Relaxed structures from a DFT study of CHC(CH)N adsorbed on Si-terminated CoSi2(111) precovered with 16.1 Si per nm²

They can include metastable forms and reference structures, such as a clean host or a free molecule. Learned potentials proposed many of the starting structures, and made any amorphous part.

A slab (C3Co36H2NSi90), relaxed in rev-vdW-DF2 with the first 54 atoms held:
132
Lattice="11.3475 0 0 -5.6737 9.8272 0 0 0 30" pbc="T T F"
Si 0 2.184 6
Si 3.783 2.184 6
Si 7.565 2.184 6
Si -1.891 5.46 6
Si 1.891 5.46 6
Si 5.674 5.46 6
Si -3.782 8.735 6
Si 0 8.735 6
Si 3.783 8.735 6
Co 1.891 1.092 6.772
Co 5.674 1.092 6.772
Co 9.456 1.092 6.772
Co 0 4.368 6.772
Co 3.783 4.368 6.772
Co 7.565 4.368 6.772
Co -1.891 7.643 6.772
Co 1.891 7.643 6.772
Co 5.674 7.643 6.772
Si 0 0 7.544
Si 3.783 0 7.544
Si 7.565 0 7.544
Si -1.891 3.276 7.544
Si 1.891 3.276 7.544
Si 5.674 3.276 7.544
Si -3.783 6.552 7.544
Si 0 6.552 7.544
Si 3.783 6.552 7.544
Si 1.891 1.092 9.088
Si 5.674 1.092 9.088
Si 9.456 1.092 9.088
Si 0 4.368 9.088
Si 3.783 4.368 9.088
Si 7.565 4.368 9.088
Si -1.891 7.643 9.088
Si 1.891 7.643 9.088
Si 5.674 7.643 9.088
Co 0 0 9.861
Co 3.783 0 9.861
Co 7.565 0 9.861
Co -1.891 3.276 9.861
Co 1.891 3.276 9.861
Co 5.674 3.276 9.861
Co -3.783 6.552 9.861
Co 0 6.552 9.861
Co 3.783 6.552 9.861
Si 0 2.184 10.633
Si 3.783 2.184 10.633
Si 7.565 2.184 10.633
Si -1.891 5.46 10.633
Si 1.891 5.46 10.633
Si 5.674 5.46 10.633
Si -3.782 8.735 10.633
Si 0 8.735 10.633
Si 3.783 8.735 10.633
Si -1.872 3.259 12.184
Si 1.918 3.262 12.181
Si 5.694 3.261 12.186
Si -3.756 6.539 12.181
Si 0.034 6.545 12.184
Si 3.808 6.537 12.18
Si -5.65 9.812 12.18
Si -1.866 9.814 12.183
Si 1.917 9.808 12.184
Co 0.021 2.169 12.942
Co -1.862 5.451 12.937
Co 5.696 5.452 12.944
Co -3.763 8.723 12.945
Co 3.808 8.718 12.947
Co 3.805 2.17 12.953
Co 7.574 2.164 12.95
Co 1.92 5.446 12.952
Co 0.02 8.734 12.96
Si 1.906 1.084 13.71
Si 5.682 1.081 13.748
Si 9.473 1.079 13.696
Si 0.024 4.354 13.697
Si 3.799 4.354 13.716
Si 7.588 4.356 13.692
Si -1.871 7.639 13.711
Si 1.907 7.634 13.71
Si 5.689 7.639 13.721
Si 0.015 2.169 15.236
Si 3.777 2.159 15.25
Si 7.575 2.158 15.239
Si -1.841 5.449 15.22
Si 5.673 5.46 15.227
Si -3.767 8.749 15.234
Si 3.797 8.713 15.243
Si 1.919 5.447 15.251
Si 0.017 8.734 15.263
Co 9.463 1.066 16.028
Co 0.031 4.356 16.041
Co 7.601 4.38 16.035
Co 1.908 7.632 16.048
Co 1.898 1.082 16.067
Co 5.666 1.086 16.143
Co 3.821 4.349 16.077
Co -1.871 7.646 16.064
Co 5.703 7.638 16.096
Si -3.747 6.549 16.591
Si -1.852 3.254 16.736
Si 5.711 3.27 16.674
Si -0.001 0.018 16.802
Si 1.905 3.27 16.788
Si 0.017 6.538 16.773
Si 3.792 6.543 16.789
Si -1.913 9.813 16.819
Si 1.899 9.808 16.792
Si 7.49 4.077 18.248
Si 9.39 1.087 18.336
Si 1.842 1.098 18.392
Si -0.063 4.333 18.366
Si 3.745 4.353 18.389
Si -1.954 7.594 18.393
Si 1.854 7.595 18.383
Si 5.568 7.809 18.398
Si 5.6 0.903 18.481
N 6.927 5.343 19.263
Si 5.536 3.056 19.378
Si 9.387 3.198 19.392
Si 1.831 3.278 19.425
Si -0.064 6.512 19.407
Si 3.754 6.551 19.398
Si 1.889 9.747 19.45
Si 11.239 0.122 19.461
Si -2.013 9.742 19.469
Si -3.922 7.012 19.613
C 6.661 5.11 20.646
C 6.051 3.884 20.948
C 7.05 6.315 21.283
H 5.849 3.556 21.969
H 6.931 6.596 22.326

A slab (C3Co36H2NSi90), relaxed in rev-vdW-DF2 with the first 54 atoms held:
132
Lattice="11.3475 0 0 -5.6737 9.8272 0 0 0 30" pbc="T T F"
Si 0 2.184 6
Si 3.783 2.184 6
Si 7.565 2.184 6
Si -1.891 5.46 6
Si 1.891 5.46 6
Si 5.674 5.46 6
Si -3.782 8.735 6
Si 0 8.735 6
Si 3.783 8.735 6
Co 1.891 1.092 6.772
Co 5.674 1.092 6.772
Co 9.456 1.092 6.772
Co 0 4.368 6.772
Co 3.783 4.368 6.772
Co 7.565 4.368 6.772
Co -1.891 7.643 6.772
Co 1.891 7.643 6.772
Co 5.674 7.643 6.772
Si 0 0 7.544
Si 3.783 0 7.544
Si 7.565 0 7.544
Si -1.891 3.276 7.544
Si 1.891 3.276 7.544
Si 5.674 3.276 7.544
Si -3.783 6.552 7.544
Si 0 6.552 7.544
Si 3.783 6.552 7.544
Si 1.891 1.092 9.088
Si 5.674 1.092 9.088
Si 9.456 1.092 9.088
Si 0 4.368 9.088
Si 3.783 4.368 9.088
Si 7.565 4.368 9.088
Si -1.891 7.643 9.088
Si 1.891 7.643 9.088
Si 5.674 7.643 9.088
Co 0 0 9.861
Co 3.783 0 9.861
Co 7.565 0 9.861
Co -1.891 3.276 9.861
Co 1.891 3.276 9.861
Co 5.674 3.276 9.861
Co -3.783 6.552 9.861
Co 0 6.552 9.861
Co 3.783 6.552 9.861
Si 0 2.184 10.633
Si 3.783 2.184 10.633
Si 7.565 2.184 10.633
Si -1.891 5.46 10.633
Si 1.891 5.46 10.633
Si 5.674 5.46 10.633
Si -3.782 8.735 10.633
Si 0 8.735 10.633
Si 3.783 8.735 10.633
Si -1.866 3.271 12.178
Si 1.923 3.271 12.181
Si 5.677 3.276 12.185
Si -3.771 6.543 12.186
Si 0.016 6.537 12.18
Si 3.81 6.521 12.185
Si -5.648 9.807 12.176
Si -1.881 9.821 12.183
Si 1.905 9.815 12.175
Co 0.042 2.173 12.928
Co 7.571 2.191 12.924
Co 1.914 5.446 12.947
Co 0.013 8.727 12.941
Co 3.801 8.703 12.921
Co 3.788 2.18 12.973
Co -1.882 5.449 12.955
Co 5.691 5.448 12.995
Co -3.771 8.731 12.976
Si 9.467 1.077 13.614
Si 1.913 1.079 13.749
Si 5.681 1.086 13.695
Si 0.015 4.364 13.698
Si 7.576 4.365 13.747
Si -1.879 7.64 13.708
Si 1.902 7.631 13.698
Si 5.687 7.635 13.737
Si 3.796 4.364 13.758
Si 0.03 2.163 15.194
Si 7.539 2.189 15.197
Si -1.893 5.484 15.243
Si 1.91 5.46 15.241
Si 0.001 8.723 15.23
Si 3.777 8.692 15.199
Si 3.794 2.175 15.268
Si 5.702 5.457 15.304
Si -3.772 8.727 15.278
Co 9.451 1.06 15.899
Co 5.686 1.091 16.039
Co -0.007 4.347 16.051
Co 7.598 4.344 16.15
Co 3.786 4.361 16.146
Co -1.877 7.637 16.061
Co 1.891 7.622 16.054
Co 5.658 7.653 16.105
Co 1.884 1.087 16.178
Si 9.475 3.236 16.55
Si 11.33 0.006 16.685
Si 1.876 3.282 16.669
Si 1.877 9.801 16.698
Si 5.699 3.26 16.813
Si 0.001 6.538 16.771
Si -3.785 6.558 16.816
Si 3.779 6.575 16.817
Si -1.853 9.809 16.782
Si 9.311 1.127 18.087
Si 5.726 1.139 18.353
Si 0.134 4.39 18.356
Si 4.101 4.588 18.449
Si -1.811 7.701 18.385
Si 1.925 7.663 18.375
Si 2.174 1.286 18.451
Si 7.739 4.371 18.53
Si 5.685 7.889 18.507
Si 2.273 3.535 19.316
Si -3.743 6.675 19.347
Si 7.595 0.046 19.375
Si -1.644 3.096 19.38
Si 0.062 6.576 19.427
Si 3.947 0.04 19.451
Si 5.835 3.294 19.487
Si 3.86 6.722 19.495
N 0.867 1.153 19.641
Si 10.701 0.246 19.701
C 0.568 2.113 20.611
C -0.887 1.925 20.857
C 1.407 3.167 20.899
H 1.121 3.915 21.641
H 10.031 2.064 21.855

A slab (C3Co36H2NSi90), relaxed in rev-vdW-DF2 with the first 54 atoms held:
132
Lattice="11.3475 0 0 -5.6737 9.8272 0 0 0 30" pbc="T T F"
Si 0 2.184 6
Si 3.783 2.184 6
Si 7.565 2.184 6
Si -1.891 5.46 6
Si 1.891 5.46 6
Si 5.674 5.46 6
Si -3.782 8.735 6
Si 0 8.735 6
Si 3.783 8.735 6
Co 1.891 1.092 6.772
Co 5.674 1.092 6.772
Co 9.456 1.092 6.772
Co 0 4.368 6.772
Co 3.783 4.368 6.772
Co 7.565 4.368 6.772
Co -1.891 7.643 6.772
Co 1.891 7.643 6.772
Co 5.674 7.643 6.772
Si 0 0 7.544
Si 3.783 0 7.544
Si 7.565 0 7.544
Si -1.891 3.276 7.544
Si 1.891 3.276 7.544
Si 5.674 3.276 7.544
Si -3.783 6.552 7.544
Si 0 6.552 7.544
Si 3.783 6.552 7.544
Si 1.891 1.092 9.088
Si 5.674 1.092 9.088
Si 9.456 1.092 9.088
Si 0 4.368 9.088
Si 3.783 4.368 9.088
Si 7.565 4.368 9.088
Si -1.891 7.643 9.088
Si 1.891 7.643 9.088
Si 5.674 7.643 9.088
Co 0 0 9.861
Co 3.783 0 9.861
Co 7.565 0 9.861
Co -1.891 3.276 9.861
Co 1.891 3.276 9.861
Co 5.674 3.276 9.861
Co -3.783 6.552 9.861
Co 0 6.552 9.861
Co 3.783 6.552 9.861
Si 0 2.184 10.633
Si 3.783 2.184 10.633
Si 7.565 2.184 10.633
Si -1.891 5.46 10.633
Si 1.891 5.46 10.633
Si 5.674 5.46 10.633
Si -3.782 8.735 10.633
Si 0 8.735 10.633
Si 3.783 8.735 10.633
Si 3.799 0.003 12.18
Si -1.873 3.279 12.177
Si 1.909 3.274 12.178
Si 5.684 3.27 12.176
Si 0.038 6.516 12.185
Si 3.794 6.539 12.176
Si 7.561 6.533 12.187
Si -5.659 9.817 12.178
Si 1.896 9.807 12.178
Co 0.016 2.183 12.934
Co 7.582 2.179 12.924
Co -1.877 5.464 12.948
Co -3.76 8.728 12.938
Co 0.001 8.693 12.935
Co 3.786 8.726 12.94
Co 3.794 2.201 12.97
Co 1.934 5.436 13.001
Co 5.662 5.435 12.991
Si 5.688 1.065 13.647
Si 1.898 1.091 13.698
Si 9.476 1.084 13.69
Si 0.014 4.366 13.709
Si 7.583 4.363 13.698
Si -1.89 7.638 13.744
Si 1.9 7.633 13.723
Si 5.68 7.648 13.681
Si 3.787 4.356 13.803
Si 0.004 2.202 15.215
Si 7.609 2.156 15.187
Si -1.88 5.464 15.237
Si -0.01 8.677 15.227
Si 3.772 8.741 15.233
Si -3.772 8.761 15.222
Si 3.764 2.186 15.255
Si 1.932 5.443 15.314
Si 5.625 5.476 15.28
Co 5.687 1.009 15.944
Co 1.888 1.095 16.046
Co 9.463 1.103 16.046
Co 0.002 4.371 16.044
Co 5.675 7.669 16.003
Co 7.578 4.362 16.057
Co 1.888 7.636 16.08
Co -1.917 7.634 16.159
Co 3.779 4.322 16.386
Si 5.748 3.189 16.464
Si 7.53 6.543 16.631
Si -0.008 0.047 16.728
Si 7.58 0.009 16.719
Si -1.883 3.28 16.75
Si 3.779 0.015 16.752
Si 1.812 3.255 16.828
Si -0.003 6.546 16.784
Si 3.787 6.561 16.812
Si 5.651 1.114 18.246
Si 1.878 1.221 18.347
Si 7.613 4.618 18.347
Si 5.85 7.973 18.277
Si 9.407 1.235 18.365
Si -0.164 4.472 18.355
Si 1.776 7.867 18.4
Si -1.744 7.853 18.487
Si 4.956 3.321 18.632
Si 3.147 4.628 18.838
Si 3.859 7.203 19.215
N 6.081 4.485 19.267
Si -3.638 6.822 19.323
Si 3.789 0.222 19.449
Si 9.337 3.437 19.431
Si 7.494 0.231 19.455
Si -0.013 0.255 19.466
Si 0.049 6.631 19.504
Si 1.432 3.258 19.594
C 5.647 5.435 20.184
C 4.143 5.624 20.226
C 6.532 6.367 20.688
H 3.647 5.594 21.206
H 6.146 7.15 21.349

A slab (C3Co36H2NSi90), relaxed in rev-vdW-DF2 with the first 54 atoms held:
132
Lattice="11.3475 0 0 -5.6737 9.8272 0 0 0 30" pbc="T T F"
Si 0 2.184 6
Si 3.783 2.184 6
Si 7.565 2.184 6
Si -1.891 5.46 6
Si 1.891 5.46 6
Si 5.674 5.46 6
Si -3.782 8.735 6
Si 0 8.735 6
Si 3.783 8.735 6
Co 1.891 1.092 6.772
Co 5.674 1.092 6.772
Co 9.456 1.092 6.772
Co 0 4.368 6.772
Co 3.783 4.368 6.772
Co 7.565 4.368 6.772
Co -1.891 7.643 6.772
Co 1.891 7.643 6.772
Co 5.674 7.643 6.772
Si 0 0 7.544
Si 3.783 0 7.544
Si 7.565 0 7.544
Si -1.891 3.276 7.544
Si 1.891 3.276 7.544
Si 5.674 3.276 7.544
Si -3.783 6.552 7.544
Si 0 6.552 7.544
Si 3.783 6.552 7.544
Si 1.891 1.092 9.088
Si 5.674 1.092 9.088
Si 9.456 1.092 9.088
Si 0 4.368 9.088
Si 3.783 4.368 9.088
Si 7.565 4.368 9.088
Si -1.891 7.643 9.088
Si 1.891 7.643 9.088
Si 5.674 7.643 9.088
Co 0 0 9.861
Co 3.783 0 9.861
Co 7.565 0 9.861
Co -1.891 3.276 9.861
Co 1.891 3.276 9.861
Co 5.674 3.276 9.861
Co -3.783 6.552 9.861
Co 0 6.552 9.861
Co 3.783 6.552 9.861
Si 0 2.184 10.633
Si 3.783 2.184 10.633
Si 7.565 2.184 10.633
Si -1.891 5.46 10.633
Si 1.891 5.46 10.633
Si 5.674 5.46 10.633
Si -3.782 8.735 10.633
Si 0 8.735 10.633
Si 3.783 8.735 10.633
Si 0.026 0.021 12.186
Si -1.857 3.262 12.176
Si 1.897 3.269 12.176
Si 5.672 3.256 12.178
Si -3.75 6.543 12.181
Si 0.017 6.536 12.175
Si 3.766 6.531 12.184
Si -1.879 9.823 12.178
Si 1.913 9.81 12.175
Co 7.585 2.166 12.918
Co 5.673 5.454 12.903
Co 0.02 8.722 12.924
Co 3.805 8.726 12.927
Co 0.026 2.2 13.032
Co 3.771 2.171 12.975
Co -1.847 5.437 12.975
Co 1.87 5.438 13.004
Co -3.761 8.738 12.951
Si 7.562 4.363 13.632
Si 5.674 1.079 13.684
Si 9.469 1.075 13.698
Si 3.786 4.363 13.712
Si -1.871 7.64 13.69
Si 1.91 7.639 13.712
Si 5.692 7.636 13.679
Si 1.901 1.076 13.772
Si 0.016 4.359 13.813
Si 7.53 2.15 15.178
Si 5.65 5.461 15.177
Si -3.764 8.734 15.241
Si 0.02 8.735 15.203
Si 3.806 8.735 15.211
Si 0.05 2.191 15.336
Si 3.745 2.172 15.276
Si 1.865 5.438 15.319
Si -1.847 5.46 15.255
Co 7.51 4.373 15.933
Co 5.671 1.086 16.022
Co -1.865 7.637 16.027
Co 5.686 7.621 16.008
Co 9.448 1.065 16.056
Co 3.789 4.374 16.055
Co 1.91 7.664 16.052
Co 1.878 1.044 16.212
Si 9.372 3.243 16.462
Co 0.004 4.402 16.458
Si 7.547 0.011 16.738
Si 5.677 3.267 16.701
Si -3.752 6.534 16.673
Si 3.787 6.579 16.717
Si 0.044 6.658 16.822
Si -1.833 9.791 16.762
Si 5.661 9.769 16.808
Si 1.949 3.279 16.9
Si 7.593 4.433 18.249
Si 9.525 0.979 18.338
Si 5.734 1.159 18.331
Si 4.085 4.591 18.345
Si 5.861 7.531 18.288
Si -1.764 7.632 18.333
Si 2.073 7.852 18.373
Si 2.13 0.98 18.461
Si -1.487 3.977 18.6
Si 0.579 4.88 18.788
N -0.977 2.368 19.191
Si 2.667 3.091 19.333
Si 5.862 3.325 19.444
Si -3.63 6.55 19.402
Si 7.628 0.188 19.477
Si 3.932 6.706 19.477
Si 5.286 9.375 19.533
Si -1.66 9.749 19.459
Si 0.23 7.034 19.596
C 0.186 2.268 19.831
C 0.811 0.956 19.957
C 0.976 3.512 20.109
H 1.466 0.857 20.834
H 0.971 3.879 21.146

A slab (C3Co36H2NSi90), relaxed in rev-vdW-DF2 with the first 54 atoms held:
132
Lattice="11.3475 0 0 -5.6737 9.8272 0 0 0 30" pbc="T T F"
Si 0 2.184 6
Si 3.783 2.184 6
Si 7.565 2.184 6
Si -1.891 5.46 6
Si 1.891 5.46 6
Si 5.674 5.46 6
Si -3.782 8.735 6
Si 0 8.735 6
Si 3.783 8.735 6
Co 1.891 1.092 6.772
Co 5.674 1.092 6.772
Co 9.456 1.092 6.772
Co 0 4.368 6.772
Co 3.783 4.368 6.772
Co 7.565 4.368 6.772
Co -1.891 7.643 6.772
Co 1.891 7.643 6.772
Co 5.674 7.643 6.772
Si 0 0 7.544
Si 3.783 0 7.544
Si 7.565 0 7.544
Si -1.891 3.276 7.544
Si 1.891 3.276 7.544
Si 5.674 3.276 7.544
Si -3.783 6.552 7.544
Si 0 6.552 7.544
Si 3.783 6.552 7.544
Si 1.891 1.092 9.088
Si 5.674 1.092 9.088
Si 9.456 1.092 9.088
Si 0 4.368 9.088
Si 3.783 4.368 9.088
Si 7.565 4.368 9.088
Si -1.891 7.643 9.088
Si 1.891 7.643 9.088
Si 5.674 7.643 9.088
Co 0 0 9.861
Co 3.783 0 9.861
Co 7.565 0 9.861
Co -1.891 3.276 9.861
Co 1.891 3.276 9.861
Co 5.674 3.276 9.861
Co -3.783 6.552 9.861
Co 0 6.552 9.861
Co 3.783 6.552 9.861
Si 0 2.184 10.633
Si 3.783 2.184 10.633
Si 7.565 2.184 10.633
Si -1.891 5.46 10.633
Si 1.891 5.46 10.633
Si 5.674 5.46 10.633
Si -3.782 8.735 10.633
Si 0 8.735 10.633
Si 3.783 8.735 10.633
Si 1.921 3.245 12.184
Si -1.875 3.261 12.18
Si 5.687 3.266 12.185
Si -3.77 6.545 12.183
Si 0.015 6.539 12.175
Si 3.809 6.531 12.175
Si -5.641 9.821 12.182
Si -1.886 9.824 12.185
Si 1.918 9.821 12.179
Co 0.024 2.17 12.947
Co 1.91 5.427 12.92
Co -1.877 5.451 12.941
Co 0.008 8.741 12.926
Co 3.824 8.724 12.929
Co 3.802 2.169 12.992
Co 7.576 2.172 12.955
Co 5.687 5.455 12.975
Co -3.776 8.731 12.972
Si 1.904 7.627 13.62
Si 5.687 1.088 13.748
Si 9.473 1.087 13.699
Si 0.011 4.355 13.699
Si 3.797 4.358 13.73
Si 7.579 4.363 13.708
Si -1.883 7.637 13.695
Si 5.696 7.629 13.748
Si 1.906 1.087 13.758
Si 0.021 2.185 15.242
Si 7.567 2.207 15.244
Si -1.888 5.447 15.23
Si 1.889 5.415 15.199
Si -0.02 8.737 15.199
Si 3.814 8.712 15.196
Si 3.814 2.176 15.302
Si 5.685 5.451 15.277
Si -3.769 8.725 15.268
Co 1.894 7.606 15.907
Co -1.876 7.643 16.038
Co 1.898 1.085 16.145
Co 9.454 1.071 16.052
Co 0.002 4.346 16.055
Co 3.769 4.369 16.087
Co 7.582 4.36 16.06
Co 5.713 1.066 16.151
Co 5.669 7.637 16.175
Si 1.915 9.784 16.556
Si 11.336 0.004 16.666
Si -0.014 6.525 16.7
Si 3.773 6.547 16.695
Si 1.892 3.3 16.814
Si 5.671 3.283 16.813
Si 9.459 3.263 16.772
Si -3.743 6.534 16.78
Si -1.864 9.813 16.813
Si 1.734 7.684 18.095
Si 9.583 1.122 18.357
Si 0.029 4.394 18.376
Si 7.639 4.43 18.384
Si -1.853 7.696 18.352
Si 5.935 7.836 18.449
Si 5.839 1.101 18.529
Si 2.203 1.319 18.45
Si 3.795 4.63 18.494
Si 0.371 0.266 19.314
Si 5.703 3.41 19.344
Si -1.836 3.309 19.427
Si -3.636 6.599 19.448
Si 0.011 6.605 19.377
Si 2.127 9.659 19.383
Si 3.935 0.023 19.487
Si 1.97 3.462 19.49
N 4.625 7.719 19.64
Si 3.11 6.811 19.721
C 4.336 8.679 20.611
C 2.881 8.501 20.864
C 5.183 9.727 20.899
H 10.578 0.649 21.644
H 2.456 8.652 21.862
